Relaxed structures: Fm-3m LiBr(100) on Pnma Bi2S3(100)

3 cells of LiBr(100) on 1 of Bi2S3(100), with [011] along [010]; the film is strained by +3.6% and −3.8% in the plane and +0.2% along its normal. The learned potential PET-MAD placed the film on the substrate, for up to three pairs of terminations. DFT then relaxed up to 6 Å on each side of the interface, with the rest of the substrate held and the rest of the film rigid, and the same atoms of each slab alone.

The interface (16 Bi, 21 Br, 21 Li and 24 S atoms), relaxed in r2SCAN+rVV10:
82
Lattice="3.9862 0 0 0 11.1017 0 0 0 56" pbc="T T F"
S 0.989 2.112 7.524
Bi 2.981 0.486 8.282
S 2.98 5.05 8.482
S 0.99 9.658 9.503
Bi 0.987 3.841 9.696
Bi 2.984 7.551 10.27
S 2.982 1.465 10.627
S 0.989 6.193 11.452
Bi 0.99 10.809 11.857
S 2.984 9.006 12.502
S 0.997 3.408 13.316
Bi 2.99 5.189 13.929
S 2.99 0.631 14.366
S 0.997 6.979 15.197
Bi 0.997 1.936 15.588
Bi 2.99 9.166 15.92
S 2.99 4.123 16.311
S 0.997 10.471 17.143
Bi 0.997 5.913 17.579
S 2.99 7.694 18.193
S 0.997 2.143 19.006
Bi 2.99 0.362 19.619
S 2.99 4.92 20.055
S 0.997 9.674 20.887
Bi 0.997 3.615 21.278
Bi 2.99 7.487 21.61
S 2.99 1.428 22.001
S 0.997 6.182 22.832
Bi 0.997 10.739 23.269
S 2.99 8.958 23.882
S 0.983 3.444 24.684
Bi 2.974 5.261 25.322
S 2.977 0.648 25.723
S 0.983 7.02 26.524
Bi 0.984 2.002 26.915
Bi 2.977 9.396 27.391
S 2.975 4.093 27.695
S 0.984 10.597 28.636
Bi 0.981 6.001 28.885
S 2.973 7.662 29.582
Br 0.963 2.032 31.954
Li 2.957 7.705 32.128
Li 2.95 0.143 32.232
Br 0.963 5.661 32.163
Br 0.962 9.46 32.23
Li 2.954 3.788 32.341
Li 0.961 2.003 34.802
Li 0.958 9.415 34.824
Br 2.954 0.204 34.879
Br 2.955 3.857 34.893
Li 0.96 5.758 34.87
Br 2.954 7.559 34.881
Li 2.954 0.173 37.593
Br 0.961 2.023 37.593
Li 2.954 3.873 37.593
Br 0.961 5.723 37.593
Li 2.954 7.574 37.593
Br 0.961 9.424 37.593
Br 2.954 0.173 40.319
Li 0.961 2.023 40.319
Br 2.954 3.873 40.319
Li 0.961 5.723 40.319
Br 2.954 7.574 40.319
Li 0.961 9.424 40.319
Li 2.954 0.173 43.044
Br 0.961 2.023 43.044
Li 2.954 3.873 43.044
Br 0.961 5.723 43.044
Li 2.954 7.574 43.044
Br 0.961 9.424 43.044
Br 2.956 0.171 45.725
Br 2.956 3.871 45.725
Br 2.956 7.572 45.725
Li 0.974 2.031 45.809
Li 0.974 5.731 45.809
Li 0.974 9.432 45.809
Li 2.954 0.173 48.286
Li 2.954 3.874 48.286
Li 2.954 7.575 48.286
Br 0.96 2.019 48.52
Br 0.96 5.72 48.52
Br 0.96 9.42 48.52

The strained slab of Fm-3m LiBr(100) alone (21 Br and 21 Li atoms), relaxed in r2SCAN+rVV10:
42
Lattice="3.9862 0 0 0 11.1017 0 0 0 30.24" pbc="T T F"
Br 0.96 2.017 6.919
Br 0.96 5.718 6.919
Br 0.96 9.418 6.919
Li 2.952 0.169 7.153
Li 2.952 3.869 7.153
Li 2.952 7.57 7.153
Li 0.957 2.023 9.63
Li 0.957 5.724 9.63
Li 0.957 9.424 9.63
Br 2.951 0.17 9.714
Br 2.951 3.87 9.714
Br 2.951 7.571 9.714
Li 2.951 0.171 12.394
Br 0.958 2.021 12.394
Li 2.951 3.872 12.394
Br 0.958 5.722 12.394
Li 2.951 7.572 12.394
Br 0.958 9.422 12.394
Br 2.951 0.171 15.12
Li 0.958 2.021 15.12
Br 2.951 3.872 15.12
Li 0.958 5.722 15.12
Br 2.951 7.572 15.12
Li 0.958 9.422 15.12
Li 2.951 0.171 17.845
Br 0.958 2.021 17.845
Li 2.951 3.872 17.845
Br 0.958 5.722 17.845
Li 2.951 7.572 17.845
Br 0.958 9.422 17.845
Br 2.954 0.169 20.526
Br 2.954 3.87 20.526
Br 2.954 7.57 20.526
Li 0.971 2.029 20.61
Li 0.971 5.73 20.61
Li 0.971 9.43 20.61
Li 2.951 0.172 23.087
Li 2.951 3.873 23.087
Li 2.951 7.573 23.087
Br 0.958 2.018 23.321
Br 0.958 5.718 23.321
Br 0.958 9.419 23.321
